Relaxed structures from a DFT study of gaseous GaCl2(NEt2); name: dichloro(diethylamido)gallium

They can include metastable forms and fragments. An ion may have rearranged or come apart. Learned potentials proposed many of the starting structures.

The neutral form of GaCl2(NEt2) (4 C, 2 Cl, 1 Ga, 10 H and 1 N atoms, singlet), relaxed in ωB97X-D3(BJ):
18
pbc="F F F"
Ga 0.82 1.77 1.162
Cl 0.648 3.745 0.398
Cl 1.776 1.486 3.039
C 0.458 0.196 -2.232
C -0.461 0.542 -1.061
N 0.176 0.373 0.243
C 0.255 -0.989 0.764
C -1.05 -1.471 1.397
H 1.335 0.864 -2.243
H 0.823 -0.841 -2.168
H -0.073 0.308 -3.191
H -0.797 1.586 -1.158
H -1.375 -0.078 -1.103
H 1.062 -1.034 1.514
H 0.556 -1.673 -0.049
H -1.886 -1.432 0.681
H -0.953 -2.512 1.746
H -1.314 -0.841 2.261

The cation of GaCl2(NEt2) (4 C, 2 Cl, 1 Ga, 10 H and 1 N atoms, charge +1, doublet), relaxed in ωB97X-D3(BJ):
18
pbc="F F F"
Ga 1.349 0.332 1.045
Cl 3.052 0.955 0.025
Cl 0.933 0.027 3.06
C 0.705 -2.323 -0.146
C -0.289 -1.34 -0.745
N -0.166 -0.041 -0.131
C -1.146 0.988 -0.38
C -0.687 2.326 0.175
H 0.639 -3.299 -0.647
H 0.508 -2.49 0.925
H 1.745 -1.975 -0.288
H -1.337 -1.677 -0.646
H -0.12 -1.198 -1.832
H -2.093 0.65 0.089
H -1.347 1.022 -1.467
H 0.234 2.673 -0.323
H -1.452 3.098 0.018
H -0.526 2.27 1.268

The anion of GaCl2(NEt2) (4 C, 2 Cl, 1 Ga, 10 H and 1 N atoms, charge -1, doublet), relaxed in ωB97X-D3(BJ):
18
pbc="F F F"
Ga 1.353 1.704 0.963
Cl 0.355 3.698 0.489
Cl 1.3 1.337 3.216
C 0.436 0.182 -2.265
C -0.429 0.558 -1.052
N 0.215 0.379 0.228
C 0.275 -0.981 0.717
C -1.006 -1.411 1.444
H 1.334 0.821 -2.298
H 0.773 -0.867 -2.21
H -0.118 0.312 -3.212
H -0.728 1.616 -1.146
H -1.372 -0.028 -1.091
H 1.117 -1.073 1.426
H 0.49 -1.703 -0.101
H -1.886 -1.324 0.785
H -0.942 -2.459 1.79
H -1.167 -0.759 2.316
